Relaxed structures from a DFT study of the reaction CH3* + H* → CH4(g) (recombinative desorption) at two neighbouring top atoms (Ga-CH3 and Ga-H) on otherwise H-covered Al0.25Ga0.75N(0001)

They can include metastable forms and reference structures, such as a clean host or a free molecule. Learned potentials proposed many of the starting structures, and made any amorphous part.

A slab (Al12B3CF9Ga36H20N48), relaxed in r2SCAN+rVV10 with the first 45 atoms held:
129
Lattice="10.9418 0 0 -5.4709 9.4759 0 0 0 27.5" pbc="T T F"
F 3.07 1.156 6
F 8.406 2.08 6
F -0.534 3.081 6
F -2.401 4.314 6
F 2.935 5.239 6
F 4.937 6.24 6
F 3.07 7.473 6
F -2.536 8.398 6
F -0.534 9.398 6
B 3.647 0 6.457
B -1.824 3.159 6.457
B 3.647 6.317 6.457
H 9.118 0 6.987
H 0.912 1.579 6.987
H 6.383 1.579 6.987
H 3.647 3.159 6.987
H 0.912 4.738 6.987
H 6.383 4.738 6.987
H -1.824 6.317 6.987
H -4.559 7.897 6.987
H 0.912 7.897 6.987
N 3.647 0 7.997
N 9.118 0 7.997
N 0.912 1.579 7.997
N 6.383 1.579 7.997
N -1.824 3.159 7.997
N 3.647 3.159 7.997
N 0.912 4.738 7.997
N 6.383 4.738 7.997
N -1.824 6.317 7.997
N 3.647 6.317 7.997
N -4.559 7.897 7.997
N 0.912 7.897 7.997
Ga 1.824 0 8.622
Ga 7.295 0 8.622
Ga -0.912 1.579 8.622
Al 4.559 1.579 8.622
Ga 1.824 3.159 8.622
Ga 7.294 3.159 8.622
Ga -0.912 4.738 8.622
Al 4.559 4.738 8.622
Al -3.647 6.317 8.622
Ga 1.824 6.317 8.622
Ga -0.912 7.897 8.622
Ga 4.559 7.897 8.622
N 4.61 1.58 10.515
N 4.557 4.74 10.499
N 7.265 6.354 10.501
N 7.322 0.036 10.563
N 10.01 1.536 10.569
N 1.825 3.148 10.55
N 7.264 3.126 10.573
N -0.918 4.735 10.56
N 1.824 6.321 10.559
N -0.899 7.893 10.561
N 4.577 7.939 10.587
N -3.666 9.439 10.568
Ga 3.651 0.008 11.187
Ga 0.905 1.565 11.201
Al 6.388 1.568 11.183
Ga 9.109 3.143 11.197
Ga 3.662 3.154 11.191
Ga 0.911 4.736 11.209
Ga 6.378 4.744 11.187
Ga -1.84 6.321 11.191
Ga 3.657 6.323 11.199
Ga 0.927 7.911 11.207
Al 6.376 7.896 11.178
Al 3.643 9.473 11.188
N 3.654 0.005 13.144
N 6.405 1.53 13.072
N 0.917 1.591 13.13
N 3.672 3.19 13.126
N 6.334 4.743 13.122
N 0.935 4.772 13.137
N -1.838 6.32 13.119
N 0.963 7.895 13.144
N 6.378 7.89 13.062
N 3.601 9.471 13.072
N -1.827 3.164 13.151
N 3.626 6.274 13.175
Ga 7.251 3.149 13.747
Al 1.806 6.32 13.739
Ga 4.563 7.919 13.733
Ga 10.031 1.545 13.751
Ga 4.591 1.608 13.763
Ga 1.837 3.167 13.819
Al 4.564 4.719 13.756
Ga -0.896 4.766 13.766
Ga 7.278 6.32 13.804
Ga -0.884 7.874 13.757
Ga -3.675 9.466 13.761
Al 1.828 9.474 13.762
N 1.769 6.317 15.643
N 1.847 9.442 15.626
N 1.804 0.001 15.716
N 10.016 1.526 15.705
N 4.581 1.605 15.717
N 1.804 3.191 15.728
N 7.267 3.154 15.701
N 4.567 4.727 15.651
N -0.873 4.754 15.726
N -3.644 6.328 15.707
N -0.861 7.878 15.714
N 4.552 7.947 15.696
Ga -1.82 3.154 15.993
Ga 3.631 6.325 15.953
Ga -1.812 9.473 16
Al 0.949 7.917 16.346
Al 0.927 4.744 16.382
Al 3.604 9.471 16.368
Ga 6.419 1.526 16.451
Ga 0.911 1.607 16.472
Ga 3.628 3.175 16.498
Ga 6.384 4.762 16.451
Ga -1.84 6.323 16.481
Ga 6.381 7.881 16.478
H 0.97 7.925 17.931
H 9.073 0.006 17.954
H 6.451 1.524 17.994
H 0.87 1.556 18.015
H 6.376 4.748 17.996
H 0.925 4.788 17.967
H -1.844 6.334 18.024
H 6.358 7.892 18.022
C 3.688 3.187 18.452
H 4.709 3.093 18.818
H 3.259 4.112 18.841
H 3.094 2.365 18.856

A slab (Al12B3F9Ga36H16N48), relaxed in r2SCAN+rVV10 with the first 45 atoms held:
124
Lattice="10.9418 0 0 -5.4709 9.4759 0 0 0 27.5" pbc="T T F"
F 3.07 1.156 6
F 8.406 2.08 6
F -0.534 3.081 6
F -2.401 4.314 6
F 2.935 5.239 6
F 4.937 6.24 6
F 3.07 7.473 6
F -2.536 8.398 6
F -0.534 9.398 6
B 3.647 0 6.457
B -1.824 3.159 6.457
B 3.647 6.317 6.457
H 9.118 0 6.987
H 0.912 1.579 6.987
H 6.383 1.579 6.987
H 3.647 3.159 6.987
H 0.912 4.738 6.987
H 6.383 4.738 6.987
H -1.824 6.317 6.987
H -4.559 7.897 6.987
H 0.912 7.897 6.987
N 3.647 0 7.997
N 9.118 0 7.997
N 0.912 1.579 7.997
N 6.383 1.579 7.997
N -1.824 3.159 7.997
N 3.647 3.159 7.997
N 0.912 4.738 7.997
N 6.383 4.738 7.997
N -1.824 6.317 7.997
N 3.647 6.317 7.997
N -4.559 7.897 7.997
N 0.912 7.897 7.997
Ga 1.824 0 8.622
Ga 7.295 0 8.622
Ga -0.912 1.579 8.622
Al 4.559 1.579 8.622
Ga 1.824 3.159 8.622
Ga 7.294 3.159 8.622
Ga -0.912 4.738 8.622
Al 4.559 4.738 8.622
Al -3.647 6.317 8.622
Ga 1.824 6.317 8.622
Ga -0.912 7.897 8.622
Ga 4.559 7.897 8.622
N 4.611 1.58 10.518
N 4.558 4.74 10.504
N 7.267 6.353 10.501
N 7.323 0.036 10.562
N 10.009 1.536 10.566
N 1.824 3.148 10.554
N 7.267 3.126 10.573
N -0.924 4.735 10.557
N 1.823 6.325 10.557
N -0.899 7.891 10.56
N 4.577 7.94 10.585
N -3.668 9.437 10.565
Ga 3.647 0.002 11.183
Al 9.115 -0.001 11.192
Ga 0.899 1.559 11.201
Al 6.395 1.569 11.182
Ga 9.113 3.141 11.207
Ga 3.662 3.153 11.191
Ga 0.904 4.742 11.199
Ga 6.386 4.743 11.186
Ga -1.84 6.321 11.198
Ga 3.655 6.328 11.192
Ga 0.925 7.916 11.21
Al 6.376 7.894 11.179
N 6.418 1.532 13.075
N 0.908 1.581 13.124
N 3.674 3.186 13.147
N 6.344 4.74 13.125
N 0.918 4.786 13.122
N -1.84 6.322 13.128
N 0.96 7.902 13.145
N 6.376 7.883 13.057
N -1.82 9.475 13.136
N 3.603 9.471 13.073
N -1.819 3.162 13.159
N 3.622 6.275 13.171
Ga 4.603 1.572 13.72
Al 4.576 4.74 13.719
Al 1.799 6.325 13.735
Ga 4.566 7.924 13.732
Ga 10.037 1.537 13.803
Ga 7.268 3.15 13.765
Ga 1.787 3.169 13.778
Ga -0.904 4.766 13.783
Ga 7.279 6.325 13.816
Ga -0.886 7.877 13.769
Ga -3.683 9.462 13.788
Al 1.838 9.473 13.771
N 1.764 6.338 15.635
N 1.839 9.447 15.636
N 10.013 1.51 15.738
N 4.589 1.579 15.723
N 1.784 3.239 15.694
N 7.282 3.157 15.719
N 4.577 4.739 15.656
N -0.866 4.755 15.746
N 7.295 6.306 15.72
N -0.858 7.882 15.725
N 4.551 7.938 15.69
N -3.673 9.441 15.713
Ga -1.786 3.133 16.032
Ga 3.596 3.151 16.029
Ga 3.613 6.345 15.953
Ga -1.851 9.45 16.045
Al 0.934 4.767 16.394
Al 0.945 7.927 16.358
Al 3.614 9.47 16.379
Ga 6.451 1.529 16.469
Ga 6.411 4.75 16.475
Ga -1.838 6.323 16.49
Ga 6.38 7.88 16.484
Ga 0.959 1.581 16.874
H 0.955 7.926 17.942
H 6.381 1.553 18.011
H 6.288 4.697 18.015
H 1.049 4.851 17.974
H -1.851 6.334 18.034
H 6.318 7.815 18.025
H 3.556 9.407 17.963

A slab (Al12B3F9Ga36H16N48), relaxed in r2SCAN+rVV10 with the first 45 atoms held:
124
Lattice="10.9418 0 0 -5.4709 9.4759 0 0 0 27.5" pbc="T T F"
F 3.07 1.156 6
F 8.406 2.08 6
F -0.534 3.081 6
F -2.401 4.314 6
F 2.935 5.239 6
F 4.937 6.24 6
F 3.07 7.473 6
F -2.536 8.398 6
F -0.534 9.398 6
B 3.647 0 6.457
B -1.824 3.159 6.457
B 3.647 6.317 6.457
H 9.118 0 6.987
H 0.912 1.579 6.987
H 6.383 1.579 6.987
H 3.647 3.159 6.987
H 0.912 4.738 6.987
H 6.383 4.738 6.987
H -1.824 6.317 6.987
H -4.559 7.897 6.987
H 0.912 7.897 6.987
N 3.647 0 7.997
N 9.118 0 7.997
N 0.912 1.579 7.997
N 6.383 1.579 7.997
N -1.824 3.159 7.997
N 3.647 3.159 7.997
N 0.912 4.738 7.997
N 6.383 4.738 7.997
N -1.824 6.317 7.997
N 3.647 6.317 7.997
N -4.559 7.897 7.997
N 0.912 7.897 7.997
Ga 1.824 0 8.622
Ga 7.295 0 8.622
Ga -0.912 1.579 8.622
Al 4.559 1.579 8.622
Ga 1.824 3.159 8.622
Ga 7.294 3.159 8.622
Ga -0.912 4.738 8.622
Al 4.559 4.738 8.622
Al -3.647 6.317 8.622
Ga 1.824 6.317 8.622
Ga -0.912 7.897 8.622
Ga 4.559 7.897 8.622
N 4.614 1.578 10.512
N 1.822 3.15 10.55
N 4.56 4.743 10.499
N 7.262 6.35 10.504
N 7.326 0.037 10.565
N 10.007 1.535 10.568
N 7.266 3.129 10.577
N -0.929 4.735 10.558
N 1.829 6.33 10.556
N -0.897 7.889 10.56
N 4.574 7.939 10.592
N -3.667 9.434 10.566
Ga 3.653 0.004 11.179
Ga 0.9 1.559 11.191
Al 6.394 1.569 11.185
Ga 9.11 3.139 11.207
Ga 3.668 3.155 11.179
Ga 6.376 4.741 11.2
Ga 0.902 4.751 11.186
Ga -1.845 6.323 11.197
Ga 3.659 6.32 11.206
Ga 0.928 7.917 11.211
Al 6.373 7.891 11.18
Al 3.645 9.474 11.2
N 3.657 0 13.131
N 9.083 0 13.093
N 6.416 1.532 13.072
N 0.918 1.583 13.117
N 3.676 3.185 13.111
N 6.327 4.734 13.145
N 0.916 4.806 13.1
N -1.848 6.325 13.128
N 0.963 7.91 13.149
N 6.372 7.879 13.062
N -1.816 3.155 13.17
N 3.629 6.262 13.191
Ga 4.594 1.597 13.742
Ga 1.82 3.194 13.726
Al 1.803 6.331 13.734
Ga 4.563 7.911 13.749
Ga -3.667 9.457 13.744
Al 7.307 0.006 13.776
Ga -0.888 1.542 13.79
Ga 7.259 3.144 13.764
Al 4.555 4.699 13.784
Ga -0.901 4.772 13.767
Ga 7.27 6.315 13.82
Ga -0.886 7.879 13.767
N 1.755 3.266 15.609
N 1.764 6.341 15.633
N 1.867 9.456 15.644
N 4.597 1.585 15.689
N 7.29 3.148 15.719
N 4.528 4.671 15.717
N -0.887 4.77 15.726
N 7.276 6.31 15.727
N -0.862 7.879 15.728
N 4.546 7.927 15.713
N -3.659 9.448 15.696
N -0.859 1.526 15.788
Ga -1.793 3.15 16.018
Ga 3.619 6.303 15.973
Ga -1.811 9.472 16.049
Al 0.914 4.779 16.352
Al 0.953 7.929 16.352
Al 3.626 9.464 16.4
Ga 6.424 1.531 16.461
Ga 1.072 1.643 16.464
Ga 3.508 3.053 16.469
Ga 6.371 4.733 16.48
Ga -1.853 6.325 16.489
Ga 6.373 7.872 16.484
H 0.971 4.785 17.939
H 0.979 7.928 17.937
H 6.393 1.545 18.005
H 6.349 4.703 18.027
H -1.855 6.333 18.034
H 6.362 7.918 18.029
H 3.617 9.459 17.987

A slab (Al12B3F9Ga36H16N48), relaxed in r2SCAN+rVV10 with the first 45 atoms held:
124
Lattice="10.9418 0 0 -5.4709 9.4759 0 0 0 27.5" pbc="T T F"
F 3.07 1.156 6
F 8.406 2.08 6
F -0.534 3.081 6
F -2.401 4.314 6
F 2.935 5.239 6
F 4.937 6.24 6
F 3.07 7.473 6
F -2.536 8.398 6
F -0.534 9.398 6
B 3.647 0 6.457
B -1.824 3.159 6.457
B 3.647 6.317 6.457
H 9.118 0 6.987
H 0.912 1.579 6.987
H 6.383 1.579 6.987
H 3.647 3.159 6.987
H 0.912 4.738 6.987
H 6.383 4.738 6.987
H -1.824 6.317 6.987
H -4.559 7.897 6.987
H 0.912 7.897 6.987
N 3.647 0 7.997
N 9.118 0 7.997
N 0.912 1.579 7.997
N 6.383 1.579 7.997
N -1.824 3.159 7.997
N 3.647 3.159 7.997
N 0.912 4.738 7.997
N 6.383 4.738 7.997
N -1.824 6.317 7.997
N 3.647 6.317 7.997
N -4.559 7.897 7.997
N 0.912 7.897 7.997
Ga 1.824 0 8.622
Ga 7.295 0 8.622
Ga -0.912 1.579 8.622
Al 4.559 1.579 8.622
Ga 1.824 3.159 8.622
Ga 7.294 3.159 8.622
Ga -0.912 4.738 8.622
Al 4.559 4.738 8.622
Al -3.647 6.317 8.622
Ga 1.824 6.317 8.622
Ga -0.912 7.897 8.622
Ga 4.559 7.897 8.622
N 4.611 1.579 10.514
N 4.558 4.741 10.499
N 7.265 6.353 10.502
N 7.323 0.036 10.563
N 10.009 1.536 10.569
N 1.824 3.149 10.55
N 7.265 3.126 10.573
N -0.922 4.735 10.559
N 1.824 6.324 10.557
N -0.898 7.892 10.561
N 4.576 7.939 10.588
N -3.667 9.437 10.568
Ga 3.651 0.006 11.185
Ga 0.903 1.563 11.199
Al 6.391 1.568 11.184
Ga 9.109 3.143 11.201
Ga 3.664 3.154 11.186
Ga 0.908 4.741 11.202
Ga 6.379 4.743 11.19
Ga -1.841 6.322 11.195
Ga 3.657 6.323 11.2
Ga 0.927 7.913 11.21
Al 6.375 7.894 11.179
Al 3.643 9.473 11.191
N 3.654 0.003 13.14
N 6.41 1.531 13.073
N 0.916 1.587 13.128
N 3.674 3.188 13.121
N 6.335 4.74 13.127
N 0.929 4.782 13.127
N -1.841 6.321 13.125
N 0.962 7.9 13.147
N 6.376 7.885 13.063
N 3.603 9.471 13.077
N -1.823 3.164 13.157
N 3.625 6.272 13.177
Al 1.804 6.324 13.74
Ga 4.562 7.916 13.739
Al 7.301 0.001 13.77
Ga 10.034 1.544 13.761
Ga 4.593 1.603 13.754
Ga 7.254 3.148 13.755
Ga 1.832 3.175 13.788
Al 4.563 4.717 13.756
Ga -0.896 4.768 13.772
Ga 7.275 6.317 13.814
Ga -0.885 7.876 13.762
Ga -3.673 9.461 13.757
N 1.767 6.324 15.642
N 1.851 9.446 15.636
N 10.025 1.524 15.727
N 4.589 1.595 15.708
N 1.791 3.216 15.695
N 7.275 3.154 15.71
N 4.565 4.723 15.658
N -0.873 4.759 15.733
N -3.649 6.319 15.719
N -0.861 7.877 15.721
N 4.549 7.942 15.703
N -3.663 9.461 15.715
Ga -1.811 3.155 16.007
Ga 3.626 6.32 15.961
Ga -1.811 9.471 16.018
Al 0.928 4.755 16.385
Al 0.95 7.921 16.351
Al 3.608 9.467 16.381
Ga 6.422 1.529 16.462
Ga 0.949 1.614 16.484
Ga 3.604 3.15 16.478
Ga 6.38 4.751 16.466
Ga -1.842 6.324 16.488
Ga 6.376 7.874 16.485
H 0.971 7.924 17.936
H 6.42 1.54 18.005
H 6.342 4.72 18.011
H 0.961 4.788 17.971
H -1.846 6.332 18.032
H 6.353 7.889 18.029
H 3.609 9.474 17.967
